Relaxed point defects in Si3N4 (P63/m)

Each is one defect in a periodic cell, named by the atoms that it adds and removes. Nearby atoms may have rearranged, and its site needn't be the most stable one. Unless it was free, the lattice is the bulk crystal's, which may come from another functional.

One N vacancy (N47Si36, charge +1), loosely relaxed in HSE06:
83
Lattice="3.8028 -6.5866 5.8114 -7.6056 0 5.8114 -3.8028 -6.5866 -5.8114" pbc="T T T"
N -2.785 -8.764 -2.183
N -6.179 -6.375 -2.186
N -2.431 -4.636 -2.175
N -1.018 -10.961 -0.719
Si -3.593 -9.266 -0.734
N -5.171 -8.555 -0.725
N -9.022 -6.789 -0.725
N -1.378 -6.812 -0.718
Si -6.221 -5.431 -0.73
Si -1.586 -5.07 -0.723
N -4.824 -4.399 -0.73
N -1.383 -1.98 -0.729
Si -0.21 -10.493 0.726
N -7.605 -8.783 0.739
N -2.755 -8.775 0.726
Si -6.014 -8.106 0.724
Si -8.988 -7.744 0.723
Si -1.379 -7.745 0.727
N -6.192 -6.38 0.721
N -2.431 -4.639 0.725
Si -4.011 -3.913 0.726
N -3.802 -2.196 0.712
Si -2.211 -1.519 0.726
Si -2.423 -12.014 2.177
Si -5.394 -11.657 2.173
N -3.801 -10.976 2.177
N -1.02 -10.961 2.171
Si -3.595 -9.265 2.183
N -5.176 -8.555 2.178
N -9.019 -6.794 2.178
N -1.376 -6.81 2.171
Si -6.221 -5.431 2.173
Si 1.382 -5.428 2.184
Si -9.193 -5.069 2.183
Si -1.585 -5.068 2.177
N -7.608 -4.393 2.177
N -4.824 -4.406 2.177
N 0.003 -4.394 2.177
Si -7.397 -2.681 2.177
Si 0.209 -2.674 2.173
N -1.378 -1.977 2.178
N -6.229 -11.204 3.628
Si -7.808 -10.5 3.626
Si -0.203 -10.5 3.636
N -2.799 -8.751 3.636
N 0.001 -8.783 3.571
Si -6.017 -8.1 3.626
Si 1.59 -8.1 3.637
Si -8.991 -7.749 3.626
Si -1.385 -7.748 3.636
N -6.194 -6.38 3.629
N 1.429 -6.375 3.636
N -2.429 -4.634 3.625
Si -4.012 -3.915 3.63
N -6.599 -2.167 3.626
N -3.803 -2.196 3.638
Si -2.21 -1.519 3.631
Si -5.186 -1.155 3.631
N -7.606 -8.782 3.681
Si -5.391 -11.653 5.077
N -3.803 -10.977 5.084
Si -3.596 -9.267 5.088
N -5.209 -8.576 5.092
N -1.398 -6.797 5.081
Si -6.226 -5.43 5.077
Si 1.382 -5.426 5.089
Si -1.591 -5.071 5.082
N -7.606 -4.394 5.085
N -4.82 -4.42 5.086
N 0.003 -4.392 5.085
Si -7.397 -2.674 5.082
N -6.235 -11.172 6.537
N -2.8 -8.75 6.537
Si -6.013 -8.108 6.538
Si -1.382 -7.743 6.538
N -6.219 -6.402 6.538
N 1.431 -6.374 6.537
N -2.427 -4.62 6.533
Si -4.011 -3.913 6.535
N -6.589 -2.175 6.533
N -5.208 -8.577 7.983
N -1.403 -6.794 7.989
N -4.818 -4.414 7.99

One N vacancy (N47Si36, atomic moments summing to 0.5 μB), relaxed in HSE06:
83
Lattice="3.8028 -6.5866 5.8114 -7.6056 0 5.8114 -3.8028 -6.5866 -5.8114" pbc="T T T"
N -2.807 -8.765 -2.179
N -6.155 -6.36 -2.202
N -2.427 -4.631 -2.173
N -1.013 -10.893 -0.699
Si -3.644 -9.267 -0.74
N -5.223 -8.572 -0.744
N -9.026 -6.789 -0.717
N -1.416 -6.823 -0.711
Si -6.212 -5.428 -0.736
Si -1.593 -5.09 -0.72
N -4.818 -4.387 -0.733
N -1.362 -1.975 -0.72
Si -0.186 -10.212 0.727
N -7.619 -8.787 0.74
N -2.936 -8.713 0.724
Si -6.028 -8.111 0.723
Si -1.466 -7.82 0.724
Si -9 -7.746 0.731
N -6.182 -6.383 0.717
N -2.433 -4.633 0.726
Si -4.007 -3.905 0.725
N -3.787 -2.188 0.711
Si -2.197 -1.503 0.724
Si -2.379 -11.973 2.164
Si -5.392 -11.663 2.18
N -3.802 -10.984 2.181
N -1.01 -10.887 2.157
Si -3.636 -9.267 2.19
N -5.22 -8.576 2.191
N -9.028 -6.796 2.183
N -1.404 -6.823 2.16
Si 1.385 -5.452 2.181
Si -6.221 -5.438 2.176
Si -9.21 -5.062 2.17
Si -1.593 -5.09 2.171
N -7.604 -4.406 2.181
N -4.822 -4.408 2.177
N 0 -4.413 2.176
Si -7.365 -2.696 2.187
Si 0.203 -2.692 2.178
N -1.379 -1.98 2.175
N -6.234 -11.208 3.632
Si -7.815 -10.497 3.639
Si -0.194 -10.483 3.624
N -2.781 -8.769 3.622
N 0.033 -8.764 3.566
Si -6.018 -8.105 3.643
Si 1.627 -8.085 3.641
Si -1.377 -7.753 3.618
Si -9.007 -7.75 3.639
N -6.192 -6.386 3.63
N -2.432 -4.639 3.625
Si -4.015 -3.918 3.635
N -6.57 -2.201 3.645
N -3.808 -2.195 3.629
Si -2.222 -1.508 3.615
Si -5.188 -1.157 3.64
N -7.61 -8.776 3.699
N 1.456 -6.359 3.657
Si -5.407 -11.642 5.099
N -3.799 -10.988 5.083
Si -3.568 -9.277 5.081
N -5.143 -8.557 5.069
N -1.403 -6.807 5.077
Si -6.226 -5.462 5.096
Si 1.421 -5.387 5.103
Si -1.59 -5.082 5.081
N -7.605 -4.417 5.096
N -4.823 -4.432 5.092
N -0.002 -4.398 5.082
Si -7.39 -2.698 5.091
N -6.247 -11.155 6.541
N -2.765 -8.78 6.538
Si -5.98 -8.197 6.548
Si -1.374 -7.747 6.536
N -6.216 -6.447 6.547
N 1.45 -6.359 6.539
N -2.427 -4.628 6.535
Si -4.013 -3.92 6.54
N -6.59 -2.193 6.542
N -5.126 -8.547 8.019
N -1.414 -6.801 7.993
N -4.823 -4.416 7.991

One N vacancy (N47Si36, charge -1), relaxed in HSE06:
83
Lattice="3.8028 -6.5866 5.8114 -7.6056 0 5.8114 -3.8028 -6.5866 -5.8114" pbc="T T T"
N -2.824 -8.763 -2.175
Si -1.409 -7.754 -2.155
N -6.14 -6.352 -2.213
N -2.417 -4.631 -2.176
N -5.266 -8.59 -0.762
N -1.01 -10.857 -0.689
Si -3.679 -9.26 -0.739
N -9.018 -6.799 -0.719
N -1.438 -6.831 -0.702
Si -6.201 -5.426 -0.741
Si -1.595 -5.108 -0.722
N -4.805 -4.384 -0.738
N -1.35 -1.97 -0.719
Si -0.205 -9.969 0.728
N -7.627 -8.793 0.739
N -3.072 -8.636 0.721
Si -6.035 -8.117 0.724
Si -1.511 -7.897 0.721
Si -9.004 -7.749 0.737
N -6.17 -6.388 0.714
N -2.428 -4.628 0.724
Si -3.999 -3.904 0.721
N -3.777 -2.183 0.705
Si -2.189 -1.49 0.718
N -1.421 -6.831 2.149
Si -2.349 -11.941 2.155
Si -5.388 -11.666 2.186
N -3.8 -10.982 2.177
N -1.002 -10.844 2.151
Si -3.665 -9.26 2.188
N -5.259 -8.597 2.205
N -9.022 -6.808 2.192
Si 1.391 -5.465 2.175
Si -6.216 -5.444 2.178
Si -9.217 -5.066 2.15
Si -1.593 -5.109 2.166
N -7.596 -4.415 2.186
N -4.814 -4.413 2.173
N 0 -4.423 2.178
Si -7.353 -2.707 2.189
Si 0.199 -2.701 2.181
N -1.38 -1.98 2.168
N -6.231 -11.217 3.636
Si -0.181 -10.479 3.609
N -2.777 -8.773 3.611
N 0.05 -8.754 3.561
Si 1.648 -8.076 3.636
Si -1.373 -7.756 3.6
N -6.184 -6.39 3.634
N -2.431 -4.643 3.624
Si -4.013 -3.923 3.635
N -3.813 -2.198 3.612
Si -2.233 -1.502 3.599
Si -5.19 -1.161 3.641
Si -7.812 -10.502 3.655
N -7.614 -8.777 3.722
Si -6.021 -8.112 3.663
N 1.47 -6.349 3.666
N -6.556 -2.22 3.653
Si -5.412 -11.644 5.122
N -3.789 -10.995 5.077
Si -3.558 -9.283 5.075
N -5.111 -8.55 5.065
N -1.405 -6.814 5.071
Si -6.223 -5.481 5.111
Si 1.446 -5.358 5.108
Si -1.587 -5.089 5.079
N -7.603 -4.43 5.102
N -4.821 -4.437 5.093
N -0.004 -4.397 5.082
Si -7.387 -2.713 5.093
N -6.241 -11.174 6.542
N -2.746 -8.798 6.537
Si -1.37 -7.75 6.531
N 1.461 -6.346 6.539
N -2.426 -4.635 6.536
Si -4.012 -3.926 6.544
N -6.591 -2.202 6.546
Si -5.999 -8.272 6.555
N -6.207 -6.469 6.552
N -5.086 -8.532 8.032
N -1.417 -6.807 7.991
N -4.819 -4.416 7.995

One N vacancy (N47Si36, charge -2, atomic moments summing to 0.5 μB), loosely relaxed in HSE06:
83
Lattice="3.8028 -6.5866 5.8114 -7.6056 0 5.8114 -3.8028 -6.5866 -5.8114" pbc="T T T"
N -2.822 -8.755 -2.17
N -6.175 -6.366 -2.199
N -2.412 -4.632 -2.182
Si -1.398 -7.757 -2.129
N -5.255 -8.582 -0.752
N -1.011 -10.948 -0.701
Si -3.655 -9.246 -0.716
N -8.988 -6.824 -0.735
N -1.435 -6.814 -0.702
Si -6.207 -5.424 -0.737
Si -1.584 -5.105 -0.727
N -4.799 -4.404 -0.741
N -1.368 -1.955 -0.735
Si -0.185 -10.099 0.728
N -7.615 -8.788 0.74
N -3.026 -8.621 0.729
Si -6.026 -8.11 0.735
Si -1.356 -7.934 0.728
Si -8.993 -7.746 0.739
N -6.171 -6.381 0.721
N -2.417 -4.615 0.721
Si -3.996 -3.912 0.713
N -3.79 -2.191 0.697
Si -2.203 -1.495 0.71
Si -2.379 -11.967 2.163
Si -5.391 -11.661 2.187
N -3.807 -10.976 2.175
N -1.006 -10.94 2.165
Si -3.653 -9.243 2.179
N -5.257 -8.584 2.217
N -8.988 -6.833 2.211
N -1.43 -6.812 2.163
Si -6.216 -5.435 2.184
Si 1.411 -5.427 2.168
Si -9.202 -5.099 2.157
Si -1.582 -5.105 2.166
N -7.595 -4.407 2.184
N -4.806 -4.415 2.168
N 0.002 -4.399 2.181
Si -7.393 -2.688 2.177
Si 0.201 -2.685 2.183
N -1.38 -1.964 2.165
N -6.223 -11.231 3.644
Si -0.186 -10.501 3.595
N -2.79 -8.769 3.62
N 0.022 -8.773 3.559
Si 1.619 -8.081 3.603
Si -1.386 -7.752 3.592
N -6.175 -6.371 3.643
N 1.433 -6.357 3.641
N -2.423 -4.627 3.623
Si -4.001 -3.913 3.623
N -6.572 -2.2 3.637
N -3.807 -2.197 3.589
Si -2.229 -1.506 3.607
Si -5.187 -1.168 3.625
Si -7.801 -10.506 3.681
Si -6.02 -8.099 3.689
N -7.608 -8.783 3.751
Si -5.399 -11.677 5.123
N -3.791 -10.992 5.08
Si -3.595 -9.269 5.079
N -5.139 -8.541 5.09
N -1.413 -6.81 5.069
Si -6.202 -5.437 5.116
Si 1.42 -5.384 5.09
Si -1.589 -5.082 5.078
N -7.601 -4.401 5.091
N -4.81 -4.387 5.077
N -0.009 -4.39 5.088
Si -7.399 -2.688 5.084
N -6.237 -11.316 6.546
N -2.761 -8.791 6.534
Si -1.38 -7.751 6.524
N -6.096 -6.357 6.548
N 1.418 -6.36 6.535
N -2.43 -4.635 6.537
Si -4.011 -3.917 6.548
N -6.596 -2.177 6.541
Si -6.158 -8.229 6.552
N -5.125 -8.531 8.006
N -1.416 -6.804 7.982
N -4.806 -4.375 8.016

One N vacancy (N47Si36, charge -3), loosely relaxed in HSE06:
83
Lattice="3.8028 -6.5866 5.8114 -7.6056 0 5.8114 -3.8028 -6.5866 -5.8114" pbc="T T T"
N -2.822 -8.753 -2.166
N -6.202 -6.376 -2.189
N -2.406 -4.627 -2.188
Si -1.396 -7.759 -2.109
N -5.248 -8.577 -0.751
N -8.964 -6.845 -0.751
N -1.006 -11.018 -0.712
Si -3.637 -9.238 -0.693
N -1.432 -6.794 -0.711
Si -6.214 -5.423 -0.736
Si -1.575 -5.101 -0.733
N -4.796 -4.418 -0.746
N -1.38 -1.948 -0.745
Si -0.158 -10.2 0.732
N -7.606 -8.783 0.737
N -2.99 -8.632 0.733
Si -6.017 -8.107 0.739
Si -1.153 -7.937 0.733
Si -8.986 -7.745 0.738
N -6.173 -6.378 0.723
N -2.406 -4.597 0.719
Si -3.994 -3.918 0.703
N -3.803 -2.196 0.687
Si -2.215 -1.502 0.703
Si -2.4 -11.986 2.166
Si -5.393 -11.66 2.186
N -3.813 -10.977 2.178
N -1.004 -11.02 2.179
Si -3.642 -9.234 2.162
N -5.257 -8.577 2.222
N -8.962 -6.853 2.223
N -1.44 -6.793 2.18
Si -6.218 -5.429 2.185
Si -9.195 -5.125 2.159
Si -1.572 -5.101 2.165
N -7.6 -4.403 2.179
N -4.802 -4.416 2.16
N 0.009 -4.385 2.177
Si -7.432 -2.675 2.166
Si 0.204 -2.675 2.185
N -1.38 -1.955 2.159
N -6.221 -11.242 3.646
Si -0.189 -10.515 3.582
N -2.804 -8.774 3.626
N -0.001 -8.782 3.551
Si 1.596 -8.083 3.583
Si -1.406 -7.751 3.582
N -6.166 -6.355 3.645
N 1.41 -6.36 3.623
N -2.418 -4.612 3.622
Si -3.992 -3.904 3.609
N -6.587 -2.188 3.623
N -3.802 -2.195 3.564
Si -2.226 -1.508 3.608
Si -5.188 -1.176 3.609
Si -7.795 -10.503 3.702
Si -6.02 -8.088 3.702
N -7.605 -8.782 3.778
Si -5.393 -11.704 5.12
N -3.798 -10.991 5.084
Si -3.63 -9.259 5.081
N -5.168 -8.539 5.101
N -1.427 -6.811 5.067
Si -6.179 -5.407 5.118
Si 1.404 -5.403 5.079
Si -1.588 -5.08 5.075
N -7.595 -4.384 5.084
N -0.012 -4.39 5.084
N -4.802 -4.34 5.059
Si -7.406 -2.673 5.076
N -6.24 -11.442 6.544
N -2.777 -8.79 6.531
Si -6.295 -8.207 6.548
Si -1.395 -7.755 6.516
N 1.385 -6.373 6.531
N -5.975 -6.274 6.542
N -2.434 -4.637 6.535
Si -4.01 -3.911 6.549
N -6.6 -2.161 6.536
N -5.163 -8.535 7.994
N -1.421 -6.806 7.972
Si -6.173 -5.405 7.97
N -4.797 -4.335 8.033

One interstitial Al atom (AlN48Si36, net moment 1 μB), relaxed in r2SCAN with the lattice free:
85
Lattice="3.8139 -6.6137 -5.8169 -7.6552 -0.0068 -5.8274 3.817 6.6057 -5.8058" pbc="T T T"
N -1.425 -2.03 -15.311
N 2.361 -0.202 -15.282
N -1.043 2.155 -15.266
Si -2.277 -1.56 -13.864
Si 2.392 -1.149 -13.826
Si -0.214 2.665 -13.821
Al -2.646 1.162 -12.453
Si 0.174 -2.71 -12.387
N -1.474 -2.093 -12.382
N 2.435 -0.181 -12.373
Si 2.251 1.564 -12.372
N -0.969 2.117 -12.321
Si -0.375 0.273 -11.66
N -2.468 -4.635 -10.931
Si -4.069 -3.955 -10.925
N -3.89 -2.225 -10.919
N 1.015 -2.223 -10.935
N 3.79 -2.196 -10.913
Si -2.291 -1.626 -10.912
Si 5.384 -1.508 -10.918
Si 2.409 -1.153 -10.925
N -2.295 0.145 -10.913
N 5.21 0.218 -10.938
N 1.45 2.116 -10.916
Si -0.199 2.741 -10.877
N -2.831 4.438 -10.933
N -0.023 4.447 -10.907
Si -1.428 5.462 -10.921
Si -1.618 -5.082 -9.48
N -0.024 -4.407 -9.484
N 2.759 -4.417 -9.458
Si 0.192 -2.691 -9.471
N -1.422 -2.031 -9.465
N -5.239 -0.212 -9.481
N 2.367 -0.189 -9.481
Si 5.19 1.14 -9.475
Si -2.433 1.157 -9.463
Si 2.219 1.549 -9.458
N -3.836 2.177 -9.491
N -1.071 2.245 -9.453
N 3.819 2.212 -9.451
Si -3.636 3.912 -9.484
N 5.16 0.136 -8.11
N -2.435 -4.619 -8.016
Si 3.588 -3.935 -8.012
N -3.85 -2.214 -8.006
N 0.995 -2.153 -8.023
N 3.779 -2.22 -8.012
Si -2.246 -1.533 -8.012
Si -5.236 -1.165 -8.022
Si 2.419 -1.145 -8.024
N -2.405 0.201 -8.016
N 1.321 1.973 -8.026
Si -0.247 2.71 -8.001
N -2.835 4.434 -8.017
N -0.031 4.427 -8.007
Si 1.562 5.115 -8.011
Si 1.379 -5.443 -6.577
N 0.016 -4.376 -6.579
N 2.791 -4.439 -6.556
Si 0.194 -2.656 -6.566
N -1.4 -1.964 -6.561
N -5.262 -0.203 -6.574
N 2.413 -0.184 -6.56
Si -2.447 1.161 -6.564
Si -5.445 1.525 -6.576
Si 2.148 1.555 -6.557
N -3.842 2.187 -6.579
N -1.055 2.202 -6.552
Si 3.965 3.978 -6.552
N 2.4 4.712 -6.56
N 3.661 2.314 -6.547
N 0.991 -2.157 -5.106
Si -2.233 -1.506 -5.104
Si 2.399 -1.151 -5.108
N -2.413 0.219 -5.111
N 1.318 1.955 -5.088
Si -0.247 2.698 -5.092
Si -2.452 1.174 -3.662
Si 2.207 1.525 -3.657
Si 0.189 -2.671 -3.646
N -1.399 -1.957 -3.646
N 1.006 -2.166 -2.195
N -2.434 0.231 -2.217
N 1.366 1.971 -2.203

One interstitial B atom (BN48Si36, net moment 1 μB), relaxed in r2SCAN with the lattice free:
85
Lattice="3.8913 -6.6845 -5.8388 -7.6217 0.027 -5.7627 3.8139 6.6033 -5.7971" pbc="T T T"
N 2.491 -0.276 -15.217
N -0.941 2.191 -15.203
N -1.829 -0.076 -13.893
Si -2.07 -1.745 -13.811
Si 2.481 -1.241 -13.775
Si -0.094 2.675 -13.759
Si -2.088 0.94 -12.51
Si 0.291 -2.8 -12.321
N -1.319 -2.166 -12.3
N 2.443 -0.278 -12.321
Si 2.273 1.454 -12.299
N -0.829 2.116 -12.308
N -2.381 -4.714 -10.878
Si -3.949 -3.961 -10.87
N 1.081 -2.259 -10.871
N 3.87 -2.282 -10.904
N -3.759 -2.239 -10.858
Si -2.152 -1.591 -10.888
Si 5.447 -1.574 -10.891
Si 2.485 -1.244 -10.875
N -2.284 0.15 -10.949
N 5.253 0.163 -10.858
Si -0.126 2.663 -10.851
N 1.47 1.933 -10.825
N 0.045 4.392 -10.846
N -2.779 4.467 -10.821
Si -1.346 5.44 -10.822
N 0.047 -4.453 -9.452
N 6.289 -2.269 -9.54
Si -2.4 1.123 -9.494
N -3.804 2.138 -9.451
N -1.041 2.204 -9.456
Si -1.53 -5.153 -9.427
N 2.816 -4.467 -9.442
Si 0.263 -2.737 -9.414
N -1.319 -2.014 -9.415
N 2.467 -0.304 -9.412
N -5.176 -0.236 -9.376
Si 5.39 1.027 -9.384
Si 2.213 1.402 -9.356
Si -3.592 3.859 -9.419
N 2.456 4.621 -9.385
N 3.881 2.103 -9.141
N 1.412 -6.424 -8.018
N -2.339 -4.667 -7.974
Si 3.66 -4.014 -8.003
N 1.08 -2.258 -7.951
N 3.892 -2.286 -7.985
Si -2.154 -1.529 -7.972
N -2.351 0.193 -8.004
N 1.248 1.832 -7.995
Si -0.254 2.681 -7.983
N -0.009 4.405 -7.957
Si 1.56 5.148 -7.967
N -3.75 -2.209 -7.948
Si -5.141 -1.17 -7.92
Si 2.499 -1.239 -7.943
N -2.812 4.403 -7.949
B 4.073 1.789 -7.579
Si 1.434 -5.504 -6.533
N 0.049 -4.457 -6.458
N 2.848 -4.499 -6.547
Si 0.248 -2.733 -6.498
N -1.324 -1.985 -6.505
N 2.392 -0.276 -6.489
N -5.185 -0.211 -6.476
Si -2.429 1.142 -6.543
Si -5.419 1.514 -6.487
Si 2.084 1.46 -6.513
N -3.817 2.17 -6.516
N -1.07 2.216 -6.523
N 3.395 2.529 -6.534
Si 3.932 4.114 -6.483
N 2.42 4.915 -6.511
Si -2.18 -1.521 -5.061
N -2.388 0.206 -5.069
Si -0.253 2.677 -5.059
N 1.054 -2.269 -5.026
Si 2.467 -1.23 -5.049
N 1.25 1.836 -5.04
Si 0.235 -2.682 -3.564
Si -2.467 1.192 -3.628
Si 2.197 1.465 -3.636
N 1.353 1.927 -2.177
N 1.036 -2.167 -2.129
